Relaxed point defects in CdHgP4 (P21/c)

Each is one defect in a periodic cell, named by the atoms that it adds and removes. Nearby atoms may have rearranged, and its site needn't be the most stable one. Unless it was free, the lattice is the bulk crystal's, which may come from another functional.

One interstitial P atom (Cd8Hg8P33, charge -3), relaxed in r2SCAN+rVV10:
49
Lattice="1.6611 7.5846 -7.7021 -1.6611 7.5846 7.7021 7.7868 0 7.7153" pbc="T T T"
Cd 1.822 9.388 -4.67
P 1.962 5.777 -4.518
P 3.373 7.389 -4.066
P 3.926 7.037 -1.989
Hg 5.75 8.733 -1.69
Cd 0.378 2.073 -0.883
P 1.182 13.027 -0.919
P 0.959 5.779 -0.816
Cd 0.726 9.355 -0.811
P 2.131 4.005 -0.504
P 2.354 7.428 -0.519
P 2.343 11.276 -0.413
P 7.039 7.891 0.631
P 2.921 4.235 1.541
Hg 3.48 6.7 1.713
P 2.871 11.608 1.716
Hg 5.129 3.147 1.867
P 5.567 7.933 2.255
Hg 4.889 10.344 2.308
P 0.208 5.69 3.044
Cd 0.058 9.469 3.033
P 1.516 3.969 3.204
P 1.52 7.405 3.347
P 1.462 11.547 3.383
P 6.15 3.586 4.17
P 6.258 7.702 4.328
P 6.166 11.13 4.406
Cd 7.657 5.573 4.583
P 7.544 9.442 4.594
Hg 2.78 4.425 5.424
P 2.307 6.99 5.355
Hg 2.618 12.043 5.752
Hg 4.244 8.393 5.964
P 4.779 10.858 6.125
P 4.929 3.509 6.165
P 1.113 6.876 7.162
P 5.493 11.3 8.139
P 5.292 7.774 8.33
P 0.228 8.382 8.343
P 5.054 3.802 8.466
Cd 6.778 5.716 8.547
P 6.622 9.472 8.54
Cd 7.55 14.135 8.578
P 6.458 2.191 8.679
Hg 2.269 6.225 9.556
P 3.792 8.092 9.897
P 4.477 7.755 11.966
P 5.795 9.479 12.192
Cd 5.961 5.641 12.296

Hg in place of one P atom (Cd8Hg9P31, charge +1), loosely relaxed in r2SCAN+rVV10:
48
Lattice="1.6611 7.5846 -7.7021 -1.6611 7.5846 7.7021 7.7868 0 7.7153" pbc="T T T"
Cd 1.786 9.595 -4.719
P 1.928 5.723 -4.596
P 3.15 7.464 -4.19
P 3.899 7.071 -2.169
Hg 5.956 8.392 -1.731
Cd 0.844 1.907 -0.8
Cd 0.839 9.425 -0.805
P 1.089 5.72 -0.745
P 0.929 13.272 -0.702
P 2.413 7.434 -0.597
P 2.335 3.976 -0.39
P 2.222 11.561 -0.349
P 7.026 7.791 0.589
P 3.111 4.369 1.63
Hg 3.596 6.856 1.673
P 3.068 11.933 1.656
Hg 5.134 3.037 2.089
Hg 5.143 10.665 2.109
P 5.613 8.156 2.214
Cd 0.039 9.596 2.976
P 0.297 5.852 3.077
P 1.557 7.549 3.116
P 1.582 4.089 3.186
P 1.592 11.591 3.235
P 6.496 7.819 4.201
P 6.196 3.649 4.442
P 6.221 11.281 4.438
P 7.636 9.645 4.6
Cd 7.74 5.638 4.699
Hg 2.428 4.094 5.642
Hg 2.083 7.464 5.569
Hg 2.657 12.112 5.617
Hg 4.612 8.274 5.856
P 4.749 10.869 6.042
P 4.749 3.331 6.057
P 0.472 7.4 7.391
P 5.43 3.64 8.121
P 5.393 11.216 8.11
P 5.334 7.756 8.357
P 6.692 1.908 8.495
Cd 6.848 5.73 8.521
P 6.642 9.471 8.477
Cd 6.785 13.299 8.63
Hg 1.767 6.881 9.536
P 3.859 8.117 9.934
P 4.619 7.803 11.984
P 5.893 9.536 12.323
Cd 6.057 5.731 12.38

Hg in place of one P atom (Cd8Hg9P31, charge -1), loosely relaxed in r2SCAN+rVV10:
48
Lattice="1.6611 7.5846 -7.7021 -1.6611 7.5846 7.7021 7.7868 0 7.7153" pbc="T T T"
P 1.926 5.628 -4.785
Cd 1.764 9.493 -4.698
P 3.174 7.377 -4.267
P 3.895 7.016 -2.209
Hg 5.927 8.42 -1.779
Cd 0.871 1.77 -0.875
Cd 0.955 9.459 -0.779
P 1.057 5.792 -0.736
P 2.479 7.437 -0.577
P 2.23 3.999 -0.351
P 2.273 11.57 -0.314
P 6.933 7.72 0.607
P 2.983 4.342 1.696
P 3.117 11.815 1.673
Hg 3.453 6.84 1.845
Hg 5.04 3.001 2.068
Hg 5.209 10.634 2.165
P 5.563 8.104 2.262
Cd 0.094 9.506 3.021
P 1.61 11.538 3.244
P 1.547 3.97 3.327
P 0.161 5.676 3.318
P 1.5 7.398 3.552
P 6.467 7.742 4.23
P 6.184 3.653 4.453
P 6.191 11.172 4.515
Cd 7.836 5.597 4.652
P 7.624 9.543 4.657
P 2.374 7.037 5.542
Hg 2.511 4.371 5.741
Hg 2.564 12.024 5.677
Hg 4.525 8.165 5.839
P 4.76 3.333 6.108
P 4.678 10.721 6.053
Hg -0.469 6.365 7.115
P 1.4 8.042 7.222
P 5.389 11.061 8.108
P 5.528 3.565 8.159
P 5.347 7.679 8.34
Cd 6.7 13.191 8.31
P 6.713 1.759 8.488
P 6.706 9.37 8.49
Cd 6.933 5.699 8.692
Hg 1.9 6.689 9.523
P 3.893 8.101 9.937
P 4.62 7.808 11.97
P 5.883 9.555 12.302
Cd 5.85 5.686 12.669

Hg in place of one P atom (Cd8Hg9P31, charge -3), loosely relaxed in r2SCAN+rVV10:
48
Lattice="1.6611 7.5846 -7.7021 -1.6611 7.5846 7.7021 7.7868 0 7.7153" pbc="T T T"
P 1.868 5.691 -4.583
Cd 1.782 9.637 -4.627
P 3.14 7.435 -4.269
P 3.893 7.014 -2.254
Hg 5.964 8.294 -1.767
P 1.081 5.79 -0.717
Cd 0.924 9.487 -0.693
P 1.015 13.297 -0.684
Cd 0.818 1.847 -0.637
P 2.504 7.435 -0.628
P 2.275 3.981 -0.432
P 2.369 11.597 -0.42
P 6.981 7.756 0.658
P 3.06 4.254 1.607
P 3.035 11.915 1.639
Hg 3.558 6.739 1.729
Hg 5.162 3.019 2.13
Hg 5.134 10.672 2.144
P 5.554 8.101 2.288
P 1.286 7.435 2.737
P 0.221 5.559 3.013
Cd -0.013 9.62 3.082
P 1.569 11.587 3.24
P 1.718 4.007 3.314
P 6.399 7.756 4.294
P 6.185 3.538 4.517
P 6.249 11.22 4.467
P 7.606 9.527 4.692
Cd 7.71 5.586 4.756
Hg 1.911 8.094 5.068
Hg 2.606 12.009 5.585
Hg 3.047 5.436 5.736
P 4.611 3.209 5.996
Hg 4.401 8.172 6.005
P 4.743 10.836 6.043
P 0.645 7.452 7.199
P 5.348 3.572 8.033
P 5.387 11.246 8.102
P 5.421 7.775 8.366
Cd 6.803 5.617 8.537
P 6.663 9.545 8.541
P 6.615 1.888 8.581
Cd 6.846 13.309 8.587
Hg 1.767 6.891 9.405
P 3.919 8.055 9.939
P 4.664 7.693 11.982
Cd 6.164 5.647 12.433
P 5.891 9.449 12.443

Hg in place of one P atom (Cd8Hg9P31, charge -2, atomic moments summing to 0.5 μB), relaxed in r2SCAN+rVV10:
48
Lattice="1.6611 7.5846 -7.7021 -1.6611 7.5846 7.7021 7.7868 0 7.7153" pbc="T T T"
P 1.875 5.703 -4.61
Cd 1.808 9.668 -4.6
P 3.145 7.449 -4.262
P 3.901 7.036 -2.249
Hg 5.989 8.286 -1.751
Cd 0.784 1.918 -0.666
P 1.082 5.803 -0.735
Cd 0.933 9.505 -0.714
P 1.009 13.313 -0.691
P 2.503 7.45 -0.628
P 2.282 4.001 -0.436
P 2.388 11.631 -0.43
P 7.015 7.783 0.64
P 3.064 4.274 1.604
P 3.038 11.916 1.64
Hg 3.602 6.735 1.673
Hg 5.145 3.016 2.117
Hg 5.135 10.68 2.138
P 5.565 8.121 2.246
P 1.369 7.503 2.787
P 0.248 5.644 3.02
Cd -0.018 9.633 3.039
P 1.562 11.593 3.23
P 1.721 4.065 3.315
P 6.416 7.747 4.236
P 6.191 3.559 4.496
P 6.216 11.195 4.476
Cd 7.73 5.59 4.732
P 7.598 9.523 4.681
Hg 1.764 7.797 5.195
Hg 2.605 12.048 5.574
Hg 3.076 5.3 5.832
P 4.649 3.22 6.012
Hg 4.416 8.01 5.959
P 4.678 10.757 6.008
P 0.559 7.497 7.338
P 5.363 3.605 8.06
P 5.345 11.212 8.055
P 5.414 7.769 8.384
Cd 6.828 5.651 8.54
P 6.653 9.541 8.51
P 6.632 1.928 8.601
Cd 6.81 13.278 8.561
Hg 1.8 6.86 9.47
P 3.918 8.069 9.952
P 4.658 7.707 11.996
Cd 6.139 5.632 12.418
P 5.897 9.467 12.418

Cd in place of one Hg atom (Cd9Hg7P32, charge -2), relaxed in r2SCAN+rVV10:
48
Lattice="1.6611 7.5846 -7.7021 -1.6611 7.5846 7.7021 7.7868 0 7.7153" pbc="T T T"
Cd 1.778 9.474 -4.594
P 1.916 5.64 -4.525
P 3.222 7.371 -4.239
P 3.915 7.077 -2.163
Hg 5.928 8.441 -1.71
Cd 0.916 1.858 -0.837
P 1.078 5.793 -0.806
Cd 0.902 9.444 -0.847
P 1.077 13.38 -0.815
P 2.3 4.015 -0.504
P 2.475 7.44 -0.545
P 2.291 11.592 -0.55
P 7.03 7.76 0.647
P 2.949 4.218 1.643
P 2.938 11.786 1.62
Hg 3.59 6.645 1.818
Hg 5.186 3.22 2.102
Hg 5.17 10.778 2.081
P 5.521 8.167 2.198
Cd 0.107 9.496 3.101
P 0.244 5.645 3.171
P 1.572 3.945 3.41
P 1.588 11.533 3.416
P 1.541 7.384 3.451
P 6.208 7.793 4.245
P 6.214 3.622 4.481
P 6.201 11.208 4.46
P 7.523 9.493 4.626
Cd 7.656 5.713 4.687
P 2.244 7.097 5.527
Cd 2.645 4.554 5.661
Hg 2.672 12.113 5.689
Hg 4.271 8.435 5.987
P 4.799 3.334 6.13
P 4.798 10.915 6.126
P 0.816 7.437 7.163
P 5.548 3.624 8.161
P 5.536 11.223 8.167
P 5.36 7.768 8.353
P 6.763 1.842 8.543
P 6.751 9.44 8.538
Cd 6.969 5.764 8.592
Cd 6.983 13.347 8.596
Hg 1.963 6.604 9.531
P 3.855 8.179 9.904
P 4.544 7.797 11.952
P 5.869 9.489 12.335
Cd 5.983 5.712 12.386

Cd in place of one P atom (Cd9Hg8P31, charge +1), relaxed in r2SCAN+rVV10:
48
Lattice="1.6611 7.5846 -7.7021 -1.6611 7.5846 7.7021 7.7868 0 7.7153" pbc="T T T"
Cd 1.785 9.604 -4.709
P 1.928 5.73 -4.608
P 3.15 7.471 -4.196
P 3.899 7.067 -2.175
Hg 5.961 8.376 -1.728
Cd 0.855 1.899 -0.791
P 1.092 5.726 -0.75
Cd 0.841 9.434 -0.799
P 0.94 13.289 -0.706
P 2.414 7.441 -0.607
P 2.331 3.98 -0.384
P 2.227 11.571 -0.349
P 7.03 7.796 0.595
P 3.109 4.383 1.635
Hg 3.582 6.878 1.677
P 3.072 11.942 1.658
Hg 5.128 3.037 2.097
Hg 5.143 10.663 2.116
P 5.617 8.156 2.222
Cd 0.03 9.614 2.979
P 0.276 5.85 3.059
P 1.521 7.56 3.097
P 1.575 4.101 3.187
P 1.592 11.6 3.231
P 6.493 7.825 4.21
P 6.198 3.65 4.448
P 6.215 11.278 4.447
P 7.635 9.647 4.607
Cd 7.741 5.645 4.691
Cd 2.136 7.351 5.53
Hg 2.445 4.109 5.645
Hg 2.653 12.103 5.618
Hg 4.577 8.237 5.88
P 4.74 10.849 6.04
P 4.753 3.316 6.059
P 0.503 7.403 7.365
P 5.428 3.639 8.121
P 5.38 11.218 8.107
P 5.346 7.76 8.38
P 6.697 1.912 8.5
Cd 6.844 5.724 8.509
P 6.638 9.483 8.48
Cd 6.779 13.296 8.615
Hg 1.765 6.895 9.526
P 3.863 8.118 9.944
P 4.624 7.802 11.992
P 5.894 9.537 12.334
Cd 6.056 5.725 12.38

Cd in place of one P atom (Cd9Hg8P31, charge -1), relaxed in r2SCAN+rVV10:
48
Lattice="1.6611 7.5846 -7.7021 -1.6611 7.5846 7.7021 7.7868 0 7.7153" pbc="T T T"
P 1.901 5.633 -4.859
Cd 1.745 9.507 -4.724
P 3.145 7.379 -4.307
P 3.868 7.008 -2.248
Hg 5.905 8.409 -1.814
Cd 0.844 1.738 -0.9
P 1.025 5.79 -0.769
Cd 0.931 9.453 -0.805
P 2.455 7.43 -0.615
P 2.196 3.995 -0.38
P 2.316 11.522 -0.339
P 6.911 7.718 0.578
P 2.953 4.345 1.666
P 3.119 11.817 1.661
Hg 3.432 6.84 1.809
Hg 5.028 3.02 2.039
Hg 5.214 10.642 2.146
P 5.543 8.107 2.233
Cd 0.065 9.514 2.991
P 1.583 11.545 3.206
P 1.523 3.984 3.306
P 0.116 5.678 3.319
P 1.464 7.401 3.513
P 6.455 7.743 4.199
P 6.17 3.649 4.424
P 6.183 11.188 4.49
Cd 7.829 5.594 4.603
P 7.606 9.55 4.629
P 2.341 7.072 5.505
Hg 2.533 12.011 5.643
Hg 2.538 4.433 5.694
Hg 4.525 8.149 5.808
P 4.656 10.715 6.012
P 4.746 3.325 6.076
Cd -0.335 6.287 7.139
P 1.401 8.104 7.199
P 5.514 3.566 8.126
P 5.366 11.077 8.066
Cd 6.713 13.211 8.16
P 5.328 7.686 8.308
P 6.691 1.753 8.461
P 6.68 9.384 8.46
Cd 6.913 5.705 8.679
Hg 1.873 6.704 9.501
P 3.87 8.109 9.902
P 4.6 7.797 11.932
P 5.86 9.542 12.277
Cd 5.821 5.708 12.766

Cd in place of one P atom (Cd9Hg8P31, charge -3), relaxed in r2SCAN+rVV10:
48
Lattice="1.6611 7.5846 -7.7021 -1.6611 7.5846 7.7021 7.7868 0 7.7153" pbc="T T T"
P 1.87 5.693 -4.579
Cd 1.775 9.637 -4.633
P 3.14 7.44 -4.264
P 3.894 7.036 -2.249
Hg 5.977 8.292 -1.768
P 1.084 5.801 -0.721
Cd 0.921 9.496 -0.697
P 1.014 13.306 -0.679
Cd 0.812 1.874 -0.644
P 2.503 7.448 -0.624
P 2.283 3.995 -0.443
P 2.365 11.603 -0.4
P 6.984 7.76 0.66
P 3.062 4.26 1.597
Hg 3.565 6.749 1.726
P 3.029 11.91 1.658
Hg 5.157 3.016 2.125
Hg 5.136 10.674 2.15
P 5.561 8.106 2.295
P 1.303 7.452 2.75
P 0.222 5.574 2.996
Cd -0.005 9.612 3.062
P 1.708 4.006 3.288
P 1.566 11.585 3.261
P 6.399 7.766 4.306
P 6.197 3.543 4.509
P 6.259 11.235 4.465
P 7.609 9.537 4.691
Cd 7.71 5.599 4.752
Cd 1.904 7.85 5.122
Hg 2.617 12.041 5.588
Hg 3.001 5.319 5.676
P 4.632 3.207 5.998
Hg 4.351 8.209 5.975
P 4.749 10.86 6.04
P 0.619 7.473 7.255
P 5.348 3.578 8.039
P 5.387 11.254 8.106
P 5.412 7.781 8.348
Cd 6.799 5.633 8.524
P 6.658 9.549 8.53
P 6.615 1.895 8.579
Cd 6.844 13.309 8.589
Hg 1.78 6.876 9.434
P 3.926 8.056 9.939
P 4.672 7.695 11.983
Cd 6.182 5.648 12.43
P 5.903 9.451 12.43

Cd in place of one P atom (Cd9Hg8P31, charge -2, atomic moments summing to 0.5 μB), relaxed in r2SCAN+rVV10:
48
Lattice="1.6611 7.5846 -7.7021 -1.6611 7.5846 7.7021 7.7868 0 7.7153" pbc="T T T"
P 1.879 5.71 -4.608
Cd 1.803 9.669 -4.607
P 3.143 7.457 -4.258
P 3.901 7.04 -2.247
Hg 5.986 8.289 -1.749
Cd 0.796 1.901 -0.665
P 1.083 5.802 -0.729
Cd 0.93 9.496 -0.71
P 0.995 13.303 -0.694
P 2.501 7.451 -0.626
P 2.284 4 -0.434
P 2.375 11.626 -0.418
P 7.009 7.784 0.646
P 3.063 4.285 1.604
P 3.043 11.932 1.645
Hg 3.593 6.75 1.683
Hg 5.14 3.017 2.114
Hg 5.126 10.675 2.142
P 5.567 8.123 2.26
P 1.349 7.518 2.77
P 0.24 5.661 3.026
Cd -0.021 9.639 3.048
P 1.564 11.6 3.231
P 1.707 4.069 3.302
P 6.431 7.759 4.247
P 6.193 3.571 4.493
P 6.214 11.205 4.477
Cd 7.736 5.598 4.737
P 7.605 9.541 4.683
Cd 1.901 7.67 5.179
Hg 2.602 12.052 5.578
Hg 3.003 5.181 5.782
P 4.666 3.222 6.026
Hg 4.435 8.038 5.974
P 4.683 10.774 6.015
P 0.563 7.475 7.291
P 5.365 3.606 8.073
P 5.345 11.22 8.062
P 5.421 7.774 8.389
Cd 6.828 5.651 8.546
P 6.654 9.551 8.515
P 6.634 1.923 8.597
Cd 6.807 13.284 8.568
Hg 1.775 6.895 9.442
P 3.912 8.072 9.947
P 4.653 7.716 11.993
Cd 6.131 5.639 12.417
P 5.89 9.473 12.419

P in place of one Hg atom (Cd8Hg7P33, charge -1), loosely relaxed in r2SCAN+rVV10:
48
Lattice="1.6611 7.5846 -7.7021 -1.6611 7.5846 7.7021 7.7868 0 7.7153" pbc="T T T"
P 1.928 5.635 -4.578
Cd 1.85 9.576 -4.626
P 3.191 7.391 -4.243
P 3.97 7.073 -2.213
Hg 5.894 8.612 -1.841
Cd 0.858 1.946 -0.895
Cd 0.941 9.456 -0.922
P 1.093 5.852 -0.824
P 0.834 13.586 -0.708
P 2.291 4.049 -0.577
P 2.537 7.479 -0.6
P 2.062 11.824 -0.436
P 6.961 7.773 0.586
P 2.964 4.156 1.543
P 3.02 11.919 1.596
Hg 3.641 6.547 1.762
Hg 5.251 10.78 1.918
Hg 5.188 3.141 2.067
P 5.49 8.169 2.174
Cd 0.197 9.42 3
P 0.282 5.516 3.184
P 1.623 11.532 3.259
P 1.802 3.973 3.502
P 1.557 7.241 3.505
P 6.247 7.766 4.206
P 6.342 3.566 4.399
P 6.146 11.184 4.425
P 7.524 9.51 4.558
Cd 7.694 5.685 4.666
P 2.098 6.847 5.647
Hg 2.637 12.075 5.598
P 2.038 4.628 5.919
P 4.816 3.441 5.957
Hg 4.301 8.135 5.981
P 4.701 10.751 6.044
P 0.707 7.5 7.231
P 5.609 3.577 8.006
P 5.505 11.115 8.071
P 5.424 7.67 8.324
P 6.78 9.381 8.45
P 6.778 1.796 8.519
Cd 7.013 5.655 8.603
Cd 6.734 13.307 8.677
Hg 1.876 6.783 9.55
P 3.918 8.129 9.868
P 4.603 7.758 11.914
P 5.979 9.42 12.232
Cd 5.999 5.652 12.369

P in place of one Hg atom (Cd8Hg7P33, charge -3), loosely relaxed in r2SCAN+rVV10:
48
Lattice="1.6611 7.5846 -7.7021 -1.6611 7.5846 7.7021 7.7868 0 7.7153" pbc="T T T"
P 1.864 5.758 -4.678
Cd 1.765 9.549 -4.594
P 3.217 7.45 -4.255
P 3.904 7.098 -2.192
Hg 5.633 8.817 -1.658
Cd 1.121 1.726 -0.757
P 1.111 5.655 -0.834
P 1.269 13.128 -0.807
Cd 0.965 9.525 -0.741
P 2.396 7.386 -0.631
P 2.409 3.959 -0.387
P 2.615 11.464 -0.336
P 7.08 7.722 0.409
P 3.061 4.387 1.668
Hg 3.563 6.923 1.69
P 3.004 11.762 1.784
Hg 5.192 10.545 2.112
P 5.726 8.034 2.173
Hg 4.85 2.647 2.317
P -0.019 5.96 2.873
Cd -0.258 9.611 2.999
P 1.357 4.29 3.112
P 1.39 7.567 3.208
P 1.434 11.569 3.343
P 6.358 7.761 4.291
P 6.217 11.215 4.46
P 6.129 3.585 4.624
Cd 7.683 5.592 4.636
P 7.579 9.539 4.699
P 2.414 4.76 4.89
P 2.21 6.927 5.163
Hg 2.622 12.132 5.591
Hg 4.31 8.226 5.738
P 4.684 10.837 5.997
P 4.681 3.575 6.313
P 0.981 7.216 7.045
P 5.226 7.766 8.041
P 5.331 11.163 8.088
P 5.663 3.507 8.24
Cd 6.77 5.806 8.254
P 6.615 9.416 8.358
Cd 6.931 13.235 8.366
P 6.882 1.702 8.512
Hg 2.093 6.618 9.608
P 4.138 7.906 10.135
Cd 6.01 5.727 12.475
P 4.487 7.771 12.547
P 5.818 9.477 12.568

P in place of one Hg atom (Cd8Hg7P33, charge -5), loosely relaxed in r2SCAN+rVV10:
48
Lattice="1.6611 7.5846 -7.7021 -1.6611 7.5846 7.7021 7.7868 0 7.7153" pbc="T T T"
Cd 1.78 9.654 -4.854
P 1.798 5.763 -4.449
P 3.116 7.476 -4.254
P 3.892 7.229 -2.223
Hg 5.913 8.681 -1.914
Cd 0.763 9.4 -0.991
P 1.094 5.801 -0.729
P 2.445 7.511 -0.611
P 2.415 4.062 -0.456
P 0.952 13.44 -0.55
P 1.9 11.585 0.039
P 7.034 7.734 0.461
Hg 5.066 10.502 1.136
P 3.108 4.326 1.615
Hg 3.412 6.958 1.815
P 2.88 11.774 2.006
Hg 5.15 2.97 2.09
P 5.625 8.151 2.084
Cd 0.248 9.335 2.813
P 0.308 5.531 3.137
P 1.799 3.923 3.294
P 1.581 7.306 3.513
P 1.362 11.587 3.566
P 6.197 7.96 4.19
P 6.49 3.594 4.313
P 7.534 9.683 4.436
P 6.165 11.389 4.361
Cd 7.572 5.883 4.778
Hg 3.328 8.852 5.07
Hg 2.822 12.354 5.702
P 4.96 3.497 5.836
P 2.315 6.083 5.93
P 4.819 10.924 6.035
P 2.123 4.036 6.608
Cd -0.398 9.346 6.739
P 1.009 7.174 7.268
P 5.846 3.568 7.828
P 5.473 11.159 8.142
P 5.235 7.699 8.243
P 6.921 1.714 8.259
P 6.654 9.346 8.399
Cd 6.901 5.795 8.667
Cd 6.755 13.294 8.74
Hg 1.843 6.67 9.676
P 3.958 8.008 10.004
P 4.754 7.765 12.057
P 6.126 9.443 12.227
Cd 6.193 5.624 12.502

P in place of one Cd atom (Cd7Hg8P33, charge +1), loosely relaxed in r2SCAN+rVV10:
48
Lattice="1.6611 7.5846 -7.7021 -1.6611 7.5846 7.7021 7.7868 0 7.7153" pbc="T T T"
Cd 1.791 9.539 -4.659
P 1.908 5.667 -4.596
P 3.164 7.428 -4.294
P 3.798 7.218 -2.198
Hg 5.968 8.399 -1.815
Cd 0.911 1.879 -0.829
P 1.074 5.714 -0.724
P 1.146 13.354 -0.717
P 2.221 7.608 -0.616
P 2.375 4.013 -0.392
P 2.23 11.492 -0.335
P 7.007 7.753 0.555
P 3.112 4.359 1.641
P 3.095 11.982 1.641
Hg 3.472 6.857 1.95
Hg 5.192 10.728 2.045
Hg 5.228 3.102 2.076
P 5.545 8.185 2.121
Cd 0.172 9.551 2.97
P 0.252 5.613 3.12
P 1.668 3.966 3.27
P 1.655 11.606 3.267
P 1.47 7.389 3.491
P 6.241 7.736 4.156
P 6.236 3.644 4.446
P 6.258 11.209 4.54
Cd 7.719 5.668 4.707
P 7.556 9.446 4.686
P 2.253 7.02 5.518
Hg 2.627 12.243 5.624
Hg 2.533 4.426 5.777
Hg 4.255 8.398 5.884
P 4.766 3.308 6.051
P 4.716 10.893 6.051
P 7.795 8.369 6.619
P 0.831 7.474 7.119
P 5.579 11.198 8.036
P 5.51 3.604 8.097
P 5.339 7.73 8.297
P 6.802 9.393 8.359
P 6.724 1.839 8.515
Cd 6.934 13.364 8.538
Cd 6.879 5.706 8.596
Hg 1.876 6.88 9.475
P 3.941 8.162 9.929
P 4.67 7.793 11.97
P 5.952 9.542 12.285
Cd 6.096 5.688 12.482

P in place of one Cd atom (Cd7Hg8P33, charge -1), loosely relaxed in r2SCAN+rVV10:
48
Lattice="1.6611 7.5846 -7.7021 -1.6611 7.5846 7.7021 7.7868 0 7.7153" pbc="T T T"
P 1.905 5.623 -4.629
Cd 1.717 9.513 -4.454
P 3.169 7.38 -4.238
P 4.056 6.913 -2.265
Hg 6.014 8.37 -1.773
Cd 0.884 1.885 -0.781
P 1.194 5.891 -0.769
P 0.207 9.002 -0.828
P 1.16 13.296 -0.753
P 2.641 7.561 -0.744
P 2.307 4.032 -0.416
P 2.36 11.498 -0.398
P 7.042 7.785 0.627
P 3.075 4.345 1.625
Hg 3.484 6.882 1.617
P 3.133 11.978 1.6
Hg 5.192 10.665 2.077
Hg 5.129 3.066 2.174
P 5.569 8.124 2.214
Cd 0.072 9.504 2.862
P 0.237 5.626 3.075
P 1.614 11.516 3.142
P 1.626 3.965 3.25
P 1.483 7.398 3.392
P 6.258 7.726 4.268
P 6.26 3.626 4.477
P 6.188 11.193 4.533
Cd 7.765 5.677 4.758
P 7.473 9.461 4.866
P 2.22 7.075 5.445
Hg 2.52 11.946 5.511
Hg 2.611 4.51 5.701
Hg 4.271 8.325 5.923
P 4.646 10.845 6.042
P 4.786 3.29 6.083
P 0.802 7.46 7.077
P 5.538 3.644 8.13
P 5.335 11.284 8.067
P 5.245 7.751 8.318
P 6.552 9.504 8.368
Cd 6.958 5.83 8.494
Cd 6.928 13.337 8.507
P 6.749 1.871 8.612
Hg 1.767 6.922 9.484
P 3.868 8.126 9.989
P 4.688 7.767 11.992
P 5.966 9.516 12.309
Cd 6.093 5.635 12.448
